Relaxed surfaces of Sc4PS2 (Cmcm)

Miller indices refer to the conventional cell with roughly a = 3.6 Å, b = 11.9 Å, c = 12.1 Å. A slab's termination, or an adsorbate's site, needn't be the most stable one. Unless it was free, the lattice is the bulk crystal's, which may come from another functional.

A (023) slab with OH added as an adsorbate (1 H, 1 O, 12 P, 24 S and 48 Sc atoms), relaxed in RPBE with the first 54 atoms held:
86
Lattice="7.3482 0 0 1.8371 21.7848 0 0 0 24.7616" pbc="T T F"
Sc 3.674 8.249 6.33
Sc 7.348 8.249 6.33
Sc 1.837 5.351 6.547
Sc 5.511 5.351 6.547
S 1.837 21.689 7.148
S 5.511 21.689 7.148
Sc 1.837 1.694 7.173
Sc 5.511 1.694 7.173
S 3.674 10.565 7.346
S 7.348 10.565 7.346
P 3.674 3.795 7.604
P 7.348 3.795 7.604
S 1.837 7.479 7.829
S 5.511 7.479 7.829
S 1.837 18.166 7.762
S 5.511 18.166 7.762
Sc 3.674 20.04 8.098
Sc 7.348 20.04 8.098
P 1.837 14.466 8.265
P 5.511 14.466 8.265
Sc 3.674 16.323 8.259
Sc 7.348 16.323 8.259
Sc 3.674 12.717 8.746
Sc 7.348 12.717 8.746
Sc 1.837 9.686 8.97
Sc 5.511 9.686 8.97
Sc 3.674 6.528 9.318
Sc 7.348 6.528 9.318
Sc 1.837 3.457 9.572
Sc 5.511 3.457 9.572
Sc 3.674 0.333 9.825
Sc 7.348 0.333 9.825
Sc 1.837 18.534 10.39
Sc 5.511 18.534 10.39
S 3.674 16.728 10.721
S 7.348 16.728 10.721
S 1.837 5.599 10.881
S 5.511 5.599 10.881
P 3.674 20.564 10.877
P 7.348 20.564 10.877
Sc 1.837 14.931 11.004
Sc 5.511 14.931 11.004
S 3.674 2.479 11.126
S 7.348 2.479 11.126
P 3.674 9.299 11.13
P 7.348 9.299 11.13
S 3.674 13.135 11.286
S 7.348 13.135 11.286
Sc 1.837 11.329 11.618
Sc 5.511 11.329 11.618
Sc 1.837 7.745 12.183
Sc 5.511 7.745 12.183
Sc 3.674 4.621 12.435
Sc 7.348 4.621 12.435
Sc 1.812 1.936 12.915
Sc 5.536 1.933 12.914
Sc 3.673 17.205 13.144
Sc 7.35 17.206 13.144
Sc 1.835 20.207 13.075
Sc 5.514 20.173 13.057
Sc 3.672 13.589 13.762
Sc 7.351 13.589 13.762
P 1.837 15.477 13.844
P 5.511 15.467 13.825
Sc 3.674 9.838 13.909
Sc 7.348 9.837 13.909
S 3.673 0.655 14.103
S 7.348 0.658 14.211
S 1.837 11.729 14.24
S 5.511 11.731 14.24
P 1.845 4.347 14.394
P 5.504 4.345 14.393
Sc 3.675 6.417 14.849
Sc 7.347 6.422 14.846
S 1.838 8.207 14.862
S 5.511 8.208 14.862
S 3.69 19.365 14.858
S 7.333 19.36 14.864
Sc 3.674 2.783 15.51
Sc 7.349 2.83 15.518
Sc 5.506 17.624 15.512
Sc 1.842 17.672 15.522
Sc 1.885 0.064 15.823
Sc 5.462 0.064 15.822
O 3.674 0.631 16.989
H 3.673 0.791 17.947

A (023) slab (12 P, 24 S and 48 Sc atoms), relaxed in RPBE with the first 54 atoms held:
84
Lattice="7.3482 0 0 1.8371 21.7848 0 0 0 24.7616" pbc="T T F"
Sc 3.674 8.249 6.33
Sc 7.348 8.249 6.33
Sc 1.837 5.351 6.547
Sc 5.511 5.351 6.547
S 1.837 21.689 7.148
S 5.511 21.689 7.148
Sc 1.837 1.694 7.173
Sc 5.511 1.694 7.173
S 3.674 10.565 7.346
S 7.348 10.565 7.346
P 3.674 3.795 7.604
P 7.348 3.795 7.604
S 1.837 7.479 7.829
S 5.511 7.479 7.829
S 1.837 18.166 7.762
S 5.511 18.166 7.762
Sc 3.674 20.04 8.098
Sc 7.348 20.04 8.098
P 1.837 14.466 8.265
P 5.511 14.466 8.265
Sc 3.674 16.323 8.259
Sc 7.348 16.323 8.259
Sc 3.674 12.717 8.746
Sc 7.348 12.717 8.746
Sc 1.837 9.686 8.97
Sc 5.511 9.686 8.97
Sc 3.674 6.528 9.318
Sc 7.348 6.528 9.318
Sc 1.837 3.457 9.572
Sc 5.511 3.457 9.572
Sc 3.674 0.333 9.825
Sc 7.348 0.333 9.825
Sc 1.837 18.534 10.39
Sc 5.511 18.534 10.39
S 3.674 16.728 10.721
S 7.348 16.728 10.721
S 1.837 5.599 10.881
S 5.511 5.599 10.881
P 3.674 20.564 10.877
P 7.348 20.564 10.877
Sc 1.837 14.931 11.004
Sc 5.511 14.931 11.004
S 3.674 2.479 11.126
S 7.348 2.479 11.126
P 3.674 9.299 11.13
P 7.348 9.299 11.13
S 3.674 13.135 11.286
S 7.348 13.135 11.286
Sc 1.837 11.329 11.618
Sc 5.511 11.329 11.618
Sc 1.837 7.745 12.183
Sc 5.511 7.745 12.183
Sc 3.674 4.621 12.435
Sc 7.348 4.621 12.435
Sc 1.837 1.89 12.9
Sc 5.511 1.901 12.911
Sc 3.674 17.205 13.144
Sc 7.348 17.203 13.139
Sc 1.832 20.213 13.065
Sc 5.516 20.213 13.065
Sc 3.674 13.588 13.763
Sc 7.348 13.585 13.762
P 1.836 15.472 13.836
P 5.512 15.472 13.836
Sc 3.674 9.837 13.914
Sc 7.348 9.836 13.911
S 3.673 0.668 14.197
S 7.349 0.668 14.197
S 1.836 11.729 14.238
S 5.512 11.728 14.238
P 1.837 4.325 14.387
P 5.511 4.325 14.39
Sc 3.673 6.412 14.839
Sc 7.349 6.412 14.839
S 3.674 19.34 14.828
S 7.348 19.336 14.833
S 1.837 8.202 14.858
S 5.511 8.199 14.856
Sc 1.836 17.645 15.514
Sc 5.512 17.645 15.514
Sc 3.671 2.805 15.553
Sc 7.352 2.805 15.553
Sc 1.837 0.011 15.789
Sc 5.511 0.004 15.785

A (130) slab with O added as an adsorbate (1 O, 6 P, 12 S and 24 Sc atoms), relaxed in r2SCAN with the first 22 atoms held:
43
Lattice="8.0768 0 0 0 12.0753 0 0 0 22.1385" pbc="T T F"
P 2.133 9.056 6.276
Sc 4.699 9.056 6.465
S 5.513 6.719 6.681
S 5.513 11.394 6.681
Sc 7.995 7.568 6.831
Sc 7.995 10.545 6.831
S 0.697 0.819 7.182
S 0.697 5.219 7.182
Sc 3.127 0.09 7.295
Sc 3.127 5.947 7.295
Sc 6.336 1.453 7.716
Sc 6.336 4.585 7.716
P 4.074 3.019 7.864
Sc 1.427 3.019 8.106
Sc 2.354 9.056 8.883
P 7.826 9.056 8.963
Sc 5.556 7.533 9.351
Sc 5.556 10.58 9.351
S 3.109 6.795 9.577
S 3.109 11.317 9.577
Sc 0.681 0 9.819
Sc 0.681 6.038 9.819
S 6.351 0.739 10.061
S 6.351 5.298 10.061
Sc 3.916 1.494 10.281
Sc 3.916 4.544 10.281
P 1.673 3.019 10.654
Sc 7.112 3.019 10.68
Sc 7.967 9.056 11.556
P 5.33 9.056 11.714
Sc 3.108 7.522 11.9
Sc 3.108 10.591 11.9
Sc 6.44 0.227 12.421
Sc 6.44 5.811 12.421
S 0.675 6.845 12.468
S 0.675 11.268 12.468
S 3.997 0.591 12.909
Sc 1.507 1.574 12.878
Sc 1.507 4.464 12.878
S 3.997 5.446 12.909
Sc 4.46 3.019 13.254
P 7.176 3.019 13.265
O 2.484 3.019 13.846

A (130) slab with O added as an adsorbate (1 O, 6 P, 12 S and 24 Sc atoms), relaxed in r2SCAN with the first 22 atoms held:
43
Lattice="8.0768 0 0 0 12.0753 0 0 0 22.1385" pbc="T T F"
P 2.133 9.056 6.276
Sc 4.699 9.056 6.465
S 5.513 6.719 6.681
S 5.513 11.394 6.681
Sc 7.995 7.568 6.831
Sc 7.995 10.545 6.831
S 0.697 0.819 7.182
S 0.697 5.219 7.182
Sc 3.127 0.09 7.295
Sc 3.127 5.947 7.295
Sc 6.336 1.453 7.716
Sc 6.336 4.585 7.716
P 4.074 3.019 7.864
Sc 1.427 3.019 8.106
Sc 2.354 9.056 8.883
P 7.826 9.056 8.963
Sc 5.556 7.533 9.351
Sc 5.556 10.58 9.351
S 3.109 6.795 9.577
S 3.109 11.317 9.577
Sc 0.681 0 9.819
Sc 0.681 6.038 9.819
S 6.35 0.737 10.063
S 6.35 5.3 10.063
Sc 3.921 1.507 10.292
Sc 3.921 4.53 10.292
P 1.658 3.019 10.623
Sc 7.102 3.019 10.719
O 2.094 9.056 11.287
Sc 0.042 9.056 11.526
P 5.397 9.056 11.777
Sc 3.14 7.475 11.892
Sc 3.14 10.638 11.892
Sc 6.301 6.131 12.34
Sc 6.301 11.982 12.34
S 0.641 6.815 12.55
S 0.641 11.298 12.55
Sc 1.484 1.556 12.769
Sc 1.484 4.481 12.769
S 3.949 0.692 13
S 3.949 5.346 13
Sc 4.783 3.019 13.182
P 7.343 3.019 13.326

A (130) slab (6 P, 12 S and 24 Sc atoms), relaxed in r2SCAN with the first 22 atoms held:
42
Lattice="8.0768 0 0 0 12.0753 0 0 0 22.1385" pbc="T T F"
P 2.133 9.056 6.276
Sc 4.699 9.056 6.465
S 5.513 6.719 6.681
S 5.513 11.394 6.681
Sc 7.995 7.568 6.831
Sc 7.995 10.545 6.831
S 0.697 0.819 7.182
S 0.697 5.219 7.182
Sc 3.127 0.09 7.295
Sc 3.127 5.947 7.295
Sc 6.336 1.453 7.716
Sc 6.336 4.585 7.716
P 4.074 3.019 7.864
Sc 1.427 3.019 8.106
Sc 2.354 9.056 8.883
P 7.826 9.056 8.963
Sc 5.556 7.533 9.351
Sc 5.556 10.58 9.351
S 3.109 6.795 9.577
S 3.109 11.317 9.577
Sc 0.681 0 9.819
Sc 0.681 6.038 9.819
S 6.347 0.737 10.064
S 6.347 5.3 10.064
Sc 3.911 1.497 10.291
Sc 3.911 4.54 10.291
P 1.648 3.019 10.63
Sc 7.091 3.019 10.728
Sc 8.017 9.056 11.533
P 5.372 9.056 11.777
Sc 3.112 7.49 11.922
Sc 3.112 10.622 11.922
Sc 6.324 6.127 12.35
Sc 6.324 11.985 12.35
S 0.675 6.856 12.457
S 0.675 11.257 12.457
Sc 1.462 1.533 12.778
Sc 1.462 4.504 12.778
S 3.938 0.683 12.957
S 3.938 5.355 12.957
Sc 4.761 3.019 13.168
P 7.327 3.019 13.337

A (130) slab (8 P, 16 S and 32 Sc atoms), relaxed in r2SCAN with the first 24 atoms held:
56
Lattice="8.0768 0 0 0 12.0753 0 0 0 24.8212" pbc="T T F"
Sc 5.556 7.533 10.601
Sc 5.556 10.58 10.601
S 3.109 6.795 10.827
S 3.109 11.317 10.827
Sc 0.681 0 11.069
Sc 0.681 6.038 11.069
S 6.33 0.758 11.312
S 6.33 5.28 11.312
Sc 3.883 1.495 11.538
Sc 3.883 4.542 11.538
P 1.613 3.019 11.926
Sc 7.085 3.019 12.006
Sc 7.966 9.056 12.815
P 5.36 9.056 12.895
Sc 3.091 7.533 13.284
Sc 3.091 10.58 13.284
S 0.644 6.795 13.509
S 0.644 11.317 13.509
Sc 6.292 0 13.752
Sc 6.292 6.038 13.752
S 3.864 0.758 13.995
S 3.864 5.28 13.995
Sc 1.418 1.495 14.22
Sc 1.418 4.542 14.22
P 2.128 9.056 7.557
Sc 4.697 9.056 7.712
S 5.503 6.719 7.936
S 5.503 11.394 7.936
Sc 7.972 7.582 8.124
Sc 7.972 10.53 8.124
S 0.693 0.814 8.429
S 0.693 5.224 8.429
Sc 3.101 0.02 8.51
Sc 3.101 6.018 8.51
Sc 6.335 1.457 8.956
Sc 6.335 4.581 8.956
P 4.075 3.019 9.113
Sc 1.429 3.019 9.364
Sc 2.37 9.056 10.156
P 7.814 9.056 10.28
P 7.236 3.019 14.541
Sc 4.604 3.019 14.665
Sc 5.545 9.056 15.457
P 2.898 9.056 15.708
Sc 0.638 7.494 15.865
Sc 0.638 10.619 15.865
Sc 3.872 6.058 16.311
Sc 3.872 12.055 16.311
S 6.28 6.851 16.392
S 6.28 11.262 16.392
Sc 7.078 1.545 16.698
Sc 7.078 4.493 16.698
S 1.47 0.681 16.885
S 1.47 5.357 16.885
Sc 2.276 3.019 17.109
P 4.846 3.019 17.264

A (023) slab (16 P, 32 S and 64 Sc atoms), relaxed in r2SCAN with the first 46 atoms held:
112
Lattice="3.6434 0 0 0 43.0866 0 0 0 28.2335" pbc="T T F"
Sc 1.822 11.227 11.854
Sc 0 32.77 11.854
S 0 13.006 12.168
S 1.822 34.549 12.168
S 0 2.461 12.321
P 0 9.206 12.326
S 1.822 24.004 12.321
P 1.822 30.75 12.326
Sc 1.822 14.775 12.45
Sc 0 36.318 12.45
S 1.822 5.546 12.579
P 0 20.344 12.574
S 0 27.089 12.579
P 1.822 41.887 12.574
S 0 16.544 12.733
S 1.822 38.088 12.733
Sc 1.822 18.323 13.046
Sc 0 39.867 13.046
Sc 0 0.344 13.619
Sc 1.822 21.887 13.619
Sc 1.822 3.413 13.856
Sc 0 24.956 13.856
Sc 0 6.466 14.117
Sc 1.822 28.009 14.117
Sc 1.822 9.519 14.378
Sc 0 31.062 14.378
Sc 0 12.588 14.615
Sc 1.822 34.131 14.615
Sc 0 16.152 15.187
Sc 1.822 37.695 15.187
S 1.822 17.931 15.501
S 0 39.474 15.501
S 1.822 7.386 15.654
P 1.822 14.131 15.66
S 0 28.929 15.654
P 0 35.675 15.66
Sc 0 19.7 15.783
Sc 1.822 41.243 15.783
P 0 3.725 15.907
S 0 10.471 15.912
P 1.822 25.269 15.907
S 1.822 32.014 15.912
S 1.822 21.469 16.066
S 0 43.013 16.066
Sc 1.822 1.705 16.379
Sc 0 23.248 16.379
Sc 1.822 0.008 7.724
Sc 0 21.497 7.789
Sc 0 2.804 7.953
Sc 1.822 24.349 7.96
Sc 0 39.039 7.998
Sc 0 6.35 8.623
S 1.822 8.123 8.588
Sc 1.822 27.899 8.622
S 0 29.674 8.591
S 1.822 40.684 8.719
S 0 19.195 8.854
P 1.822 4.299 9.131
P 0 25.843 9.128
S 0 0.676 9.292
S 1.822 11.6 9.255
S 1.822 22.238 9.305
S 0 33.159 9.255
Sc 0 9.739 9.554
Sc 1.822 31.293 9.555
Sc 0 13.425 9.731
Sc 1.822 34.983 9.718
P 0 36.864 9.663
P 1.822 15.273 9.766
Sc 0 17.024 10.228
Sc 1.822 38.572 10.35
Sc 0 41.551 10.432
Sc 1.822 20.038 10.455
Sc 1.822 1.891 10.571
Sc 0 23.45 10.576
Sc 0 4.614 11.063
Sc 1.822 26.16 11.061
Sc 1.822 7.631 11.194
Sc 0 29.178 11.197
Sc 1.822 5.297 17.036
Sc 0 26.844 17.039
Sc 0 8.315 17.172
Sc 1.822 29.861 17.171
Sc 1.822 11.025 17.658
Sc 0 32.584 17.662
Sc 0 14.437 17.778
Sc 1.822 36.01 17.802
Sc 0 38.99 17.884
Sc 1.822 17.451 18.006
P 0 19.202 18.468
Sc 1.822 21.05 18.502
Sc 0 42.579 18.516
P 1.822 40.698 18.571
Sc 0 3.182 18.679
Sc 1.822 24.736 18.679
S 0 12.237 18.928
S 1.822 33.799 18.941
S 1.822 1.316 18.979
S 0 22.875 18.979
P 1.822 8.632 19.105
P 0 30.176 19.102
S 1.822 15.28 19.379
S 0 36.878 19.514
S 1.822 4.801 19.642
Sc 0 6.576 19.611
S 0 26.352 19.646
Sc 1.822 28.125 19.611
Sc 1.822 38.522 20.236
Sc 0 10.126 20.273
Sc 1.822 31.671 20.28
Sc 1.822 12.978 20.444
Sc 0 34.467 20.509

A (134) slab (12 P, 24 S and 48 Sc atoms), relaxed in r2SCAN with the first 38 atoms held:
84
Lattice="8.0768 0 0 1.7843 16.1542 0 0 0 27.6565" pbc="T T F"
Sc 2.41 4.16 11.463
Sc 4.875 8.22 11.482
S 8.114 11.213 11.505
Sc 3.257 14.225 11.52
P 5.863 14.278 11.461
Sc 7.285 5.61 12.125
S 2.428 8.621 12.141
P 4.679 5.557 12.185
Sc 5.667 11.615 12.164
Sc 8.132 15.675 12.182
S 0.718 0.221 12.504
Sc 3.146 0.949 12.826
Sc 8.077 9.026 12.826
S 5.574 1.677 13.148
Sc 8.021 2.378 13.469
Sc 2.41 6.438 13.488
S 5.649 9.431 13.51
Sc 8.869 12.443 13.526
P 3.397 12.496 13.466
Sc 4.819 3.828 14.131
S 8.04 6.839 14.146
P 2.214 3.775 14.191
Sc 3.202 9.833 14.169
Sc 5.667 13.893 14.188
S 8.114 14.594 14.509
Sc 5.611 7.244 14.831
Sc 2.465 15.321 14.831
S 4.893 16.049 15.153
Sc 5.556 0.596 15.474
Sc 8.021 4.656 15.493
S 3.183 7.649 15.516
Sc 6.404 10.661 15.531
P 9.009 10.714 15.471
Sc 2.354 2.046 16.136
P 7.826 1.993 16.196
S 5.574 5.057 16.151
Sc 8.813 8.051 16.174
Sc 3.202 12.111 16.193
S 5.11 14.611 7.495
P 0.968 1.913 7.62
Sc 6.559 1.572 7.684
S 5.714 3.846 8.205
Sc 2.803 15.295 8.217
Sc 3.254 2.938 8.293
Sc 8.183 4.148 8.805
S 2.465 5.235 8.933
Sc 4.976 12.813 9.238
S 2.441 12.988 9.321
Sc 5.776 15.999 9.475
Sc 4.924 5.797 9.601
Sc 7.153 10.027 9.598
P 8.445 16.127 9.628
S 4.768 10.376 10.015
Sc 0.833 1.324 10.238
Sc 8.127 13.349 10.153
Sc 1.663 7.182 10.291
P 7.16 7.511 10.306
S 3.268 1.992 10.568
Sc 5.746 2.513 10.655
Sc 2.586 11.099 11.113
S 8.056 3.452 11.182
Sc 3.026 5.171 16.543
S 5.633 12.819 16.474
Sc 7.942 13.758 17.002
S 2.343 14.279 17.088
P 6.529 8.76 17.351
Sc 3.948 9.089 17.365
Sc 4.779 14.946 17.418
Sc 5.562 2.922 17.503
S 0.844 5.894 17.641
P 5.243 0.144 18.028
Sc 6.535 6.243 18.058
Sc 8.764 10.473 18.055
Sc 7.913 0.272 18.181
S 3.17 3.283 18.336
Sc 0.636 3.458 18.418
S 3.146 11.036 18.724
Sc 5.506 12.123 18.851
Sc 2.808 0.976 19.44
Sc 2.357 13.332 19.363
S 7.975 12.424 19.451
P 4.643 14.357 20.037
Sc 7.129 14.698 19.972
S 0.502 1.659 20.161

A (132) slab (10 P, 20 S and 40 Sc atoms), relaxed in r2SCAN with the first 22 atoms held:
70
Lattice="8.0768 0 0 -3.1462 13.2136 0 0 0 26.7764" pbc="T T F"
Sc 2.354 5.389 11.307
P -0.251 5.356 11.38
S 0.718 9.45 11.466
Sc -1.729 10.033 11.972
Sc 5.556 6.591 12.353
S 3.109 7.173 12.859
P 4.078 11.267 12.945
Sc 1.473 11.235 13.018
Sc -1.729 12.817 13.209
S 3.864 0.369 13.302
Sc 6.292 1.16 13.388
Sc 0.681 7.767 13.388
S 0.644 1.951 13.474
Sc 3.091 2.717 13.567
Sc -0.111 4.299 13.758
P 5.36 4.267 13.831
S -1.747 8.361 13.918
Sc 3.883 8.943 14.423
Sc 3.091 5.502 14.805
S 0.644 6.084 15.31
P 1.613 10.178 15.397
Sc -0.992 10.146 15.47
Sc 2.241 8.676 7.663
S -0.116 9.434 7.808
S 0.699 2.621 8.106
P 4.039 0.608 8.16
S 5.526 4.132 8.338
Sc 1.554 0.3 8.407
Sc 6.339 1.768 8.453
Sc 3.16 3.114 8.623
Sc -2.387 10.128 8.706
Sc -0.099 4.879 8.806
S 3.19 10.599 8.853
Sc 4.751 6.414 8.995
P 2.165 6.588 9.033
Sc 0.777 11.185 9.411
Sc -0.086 7.725 9.863
S 5.557 8.277 10.403
P -1.493 12.082 10.454
Sc 3.966 12.315 10.541
Sc 3.871 0.714 10.794
Sc 3.082 8.764 10.809
S 6.355 1.463 10.904
Sc 0.614 2.547 10.901
S 3.114 3.045 11.084
Sc 5.554 3.83 11.06
Sc 3.885 11.705 15.716
S -1.752 12.489 15.693
S 6.23 0.858 15.873
Sc 0.748 12.987 15.875
Sc 0.637 1.607 15.983
Sc 6.357 6.77 15.967
Sc 5.472 3.219 16.235
P 2.855 3.453 16.323
S 3.882 7.257 16.373
Sc 1.448 7.809 16.913
Sc 0.585 4.349 17.365
P -0.803 8.947 17.743
Sc 4.688 9.121 17.782
S 6.249 4.935 17.923
Sc 1.461 10.655 17.971
Sc 3.748 5.407 18.07
Sc -1.798 12.42 18.154
Sc 6.246 0.553 18.323
Sc 2.954 2.02 18.37
S 3.913 11.402 18.439
P 0.469 1.712 18.617
S 0.663 12.913 18.67
S 1.478 6.1 18.968
Sc -0.879 6.859 19.114

A (023) slab (8 P, 16 S and 32 Sc atoms), relaxed in r2SCAN with the first 23 atoms held:
56
Lattice="3.6434 0 0 1.8217 21.5433 0 0 0 27.9727" pbc="T T F"
Sc 1.822 11.227 11.854
S 3.643 13.006 12.168
S 3.643 2.461 12.321
P 3.643 9.206 12.326
Sc 1.822 14.775 12.45
S 1.822 5.546 12.579
P 3.643 20.344 12.574
S 3.643 16.544 12.733
Sc 1.822 18.323 13.046
Sc 3.643 0.344 13.619
Sc 1.822 3.413 13.856
Sc 3.643 6.466 14.117
Sc 1.822 9.519 14.378
Sc 3.643 12.588 14.615
Sc 3.643 16.152 15.187
S 1.822 17.931 15.501
S 1.822 7.386 15.654
P 1.822 14.131 15.66
Sc 3.643 19.7 15.783
P 3.643 3.725 15.907
S 3.643 10.471 15.912
S 1.822 21.469 16.066
Sc 1.822 1.705 16.379
Sc 1.822 0.005 7.726
Sc 3.643 2.804 7.955
Sc 1.822 17.5 7.993
Sc 3.643 6.354 8.624
S 1.822 8.13 8.59
S 3.643 19.138 8.722
P 1.822 4.303 9.129
S 3.643 0.677 9.293
S 1.822 11.615 9.254
Sc 3.643 9.749 9.555
Sc 3.643 13.44 9.716
P 1.822 15.32 9.661
Sc 3.643 17.026 10.348
Sc 1.822 20.005 10.43
Sc 1.822 1.896 10.57
Sc 3.643 4.615 11.063
Sc 1.822 7.634 11.196
Sc 1.822 5.3 17.038
Sc 3.643 8.316 17.172
Sc 1.822 11.032 17.657
Sc 3.643 14.437 17.775
Sc 1.822 17.454 18.005
P 3.643 19.203 18.467
Sc 1.822 21.052 18.502
Sc 3.643 3.192 18.679
S 3.643 12.239 18.929
S 1.822 1.332 18.979
P 1.822 8.638 19.103
S 1.822 15.282 19.377
S 1.822 4.808 19.644
Sc 3.643 6.581 19.612
Sc 3.643 10.128 20.274
Sc 1.822 12.981 20.444

A (131) slab (8 P, 16 S and 32 Sc atoms), relaxed in r2SCAN with the first 18 atoms held:
56
Lattice="8.0768 0 0 2.4653 12.3697 0 0 0 25.1069" pbc="T T F"
Sc 7.085 0.998 10.588
Sc 5.556 8.684 10.856
S 3.109 9.355 11.237
Sc 8.758 10.042 11.638
S 6.33 10.73 12.039
Sc 3.883 11.401 12.419
Sc 7.966 6.717 12.688
Sc 3.091 5.128 12.814
P 5.36 6.699 12.766
Sc 6.292 3.567 12.947
S 8.721 4.359 12.875
S 3.864 2.774 13.02
P 7.225 0.434 13.129
Sc 1.418 2.006 13.08
Sc 4.619 0.417 13.207
Sc 3.091 8.103 13.475
S 8.721 8.774 13.855
Sc 6.292 9.461 14.257
S 8.837 3.847 7.543
S 5.605 5.435 7.488
P 2.116 8.149 7.608
Sc 4.695 7.748 7.73
P 4.09 1.903 7.938
Sc 3.231 4.404 7.895
Sc 8.083 6.261 7.896
Sc 6.384 3.101 8.019
Sc 1.6 1.554 8.16
Sc 7.903 9.221 8.362
S 5.458 10.018 8.43
Sc 2.969 10.364 8.927
S 8.756 11.336 9.312
Sc 6.324 12.028 9.717
Sc 2.37 7.266 10.087
Sc 5.593 5.718 10.192
Sc 0.822 3.862 10.312
S 3.148 4.927 10.31
P 7.833 7.533 10.27
Sc 3.941 2.602 10.525
S 6.395 3.378 10.463
P 1.66 1.213 10.635
S 3.845 10.182 14.646
Sc 9.453 10.847 15.008
Sc 8.79 4.6 15.336
Sc 5.537 6.204 15.282
Sc 7.166 1.546 15.529
Sc 4.009 2.853 15.491
P 2.884 6.319 15.58
Sc 4.808 12.269 15.615
S 6.344 3.882 15.662
S 1.541 2.278 15.882
P 4.872 0.428 15.965
Sc 8.667 7.68 16.044
Sc 3.738 8.696 16.621
S 6.24 8.167 16.707
Sc 7.199 10.495 17.137
S 9.57 9.632 17.394

A (011) slab (6 P, 12 S and 24 Sc atoms), relaxed in r2SCAN with the first 18 atoms held:
42
Lattice="3.6434 0 0 0 16.9493 0 0 0 28.4629" pbc="T T F"
S 0 0.471 11.683
Sc 1.822 5.776 11.687
S 1.822 3.446 12.543
Sc 0 15.09 12.539
Sc 1.822 9.158 12.949
P 0 7.084 13.015
Sc 1.822 1.103 13.375
S 0 10.841 13.606
Sc 0 4.045 14.231
Sc 1.822 12.52 14.231
S 0 14.199 14.856
Sc 1.822 6.987 15.088
P 0 1.006 15.448
Sc 1.822 15.882 15.514
S 1.822 4.645 15.92
Sc 0 9.949 15.924
Sc 1.822 2.314 16.776
S 0 7.619 16.78
Sc 0 1.843 7.631
S 0 16.393 8.117
Sc 0 5.015 8.829
P 1.822 2.922 9.004
S 1.822 6.735 9.177
Sc 0 14.371 9.511
Sc 1.822 0.276 9.788
Sc 0 8.112 10.413
S 1.822 9.97 10.47
Sc 0 2.822 10.915
Sc 0 11.619 11.247
P 1.822 13.589 11.398
P 1.822 11.451 17.065
Sc 0 13.421 17.216
Sc 0 5.268 17.548
S 1.822 15.069 17.993
Sc 0 16.928 18.05
Sc 1.822 7.814 18.675
Sc 0 10.669 18.952
S 1.822 1.356 19.286
P 1.822 5.169 19.459
Sc 0 3.075 19.634
S 0 8.647 20.345
Sc 0 6.248 20.832

A (001) slab (4 P, 8 S and 16 Sc atoms), relaxed in r2SCAN with the first 8 atoms held:
28
Lattice="3.6434 0 0 0 11.894 0 0 0 26.9753" pbc="T T F"
Sc 1.822 2.674 11.964
Sc 0 8.621 11.964
P 0 1.266 13.488
Sc 0 5.349 13.488
P 1.822 7.213 13.488
Sc 1.822 11.296 13.488
Sc 1.822 2.674 15.011
Sc 0 8.621 15.011
Sc 0 6.505 7.505
P 1.822 4.798 7.913
Sc 1.822 9.061 8.918
Sc 0 3.275 8.98
S 1.822 1.514 9.578
S 0 7.557 9.744
Sc 1.822 5.905 10.373
Sc 0 0.205 10.885
S 1.822 10.276 11.143
S 0 4.318 11.238
S 1.822 10.265 15.738
S 0 4.329 15.832
Sc 1.822 6.152 16.09
Sc 0 11.852 16.602
S 1.822 1.61 17.231
S 0 7.461 17.398
Sc 1.822 9.222 17.995
Sc 0 3.114 18.057
P 0 10.745 19.062
Sc 1.822 0.558 19.47

A (012) slab (8 P, 16 S and 32 Sc atoms), relaxed in r2SCAN with the first 17 atoms held:
56
Lattice="3.6434 0 0 0 26.6774 0 0 0 26.3631" pbc="T T F"
P 1.822 26.277 11.288
S 0 22.677 11.996
S 1.822 19.584 12.126
P 0 15.984 12.834
Sc 1.822 3.24 13.136
Sc 0 0.166 13.284
Sc 1.822 6.848 13.259
S 0 8.652 13.348
Sc 1.822 10.443 13.407
Sc 1.822 23.782 13.407
S 0 12.234 13.466
Sc 0 20.72 13.529
Sc 1.822 14.038 13.555
Sc 1.822 17.646 13.677
P 0 4.902 13.98
S 1.822 1.302 14.688
S 0 24.886 14.817
Sc 1.822 19.38 7.744
S 0 24.682 7.681
S 0 1.517 7.876
Sc 0 16.534 7.926
P 0 5.205 7.961
Sc 1.822 22.946 7.957
Sc 1.822 3.356 8.188
Sc 1.822 6.898 8.317
Sc 1.822 26.397 8.439
P 0 20.991 8.737
S 0 14.396 9.269
S 1.822 17.461 9.34
Sc 0 24.564 10.35
Sc 0 1.45 10.478
Sc 0 18.812 10.459
Sc 1.822 21.562 10.61
S 1.822 3.274 10.662
Sc 0 5.088 10.685
P 1.822 10.649 10.654
S 1.822 6.923 10.78
Sc 0 8.834 10.79
Sc 1.822 15.426 10.761
Sc 0 12.439 10.917
P 1.822 21.344 15.396
Sc 0 15.837 15.625
Sc 0 2.745 15.795
Sc 0 8.632 15.843
Sc 1.822 5.407 16.02
Sc 0 12.189 15.956
Sc 0 19.32 16.114
P 1.822 10.362 16.207
S 1.822 14.042 16.174
Sc 1.822 25.912 16.176
S 1.822 17.567 16.343
Sc 0 22.949 16.334
S 0 6.669 17.368
S 1.822 3.247 17.573
Sc 0 4.593 18.724
Sc 1.822 7.126 19.037
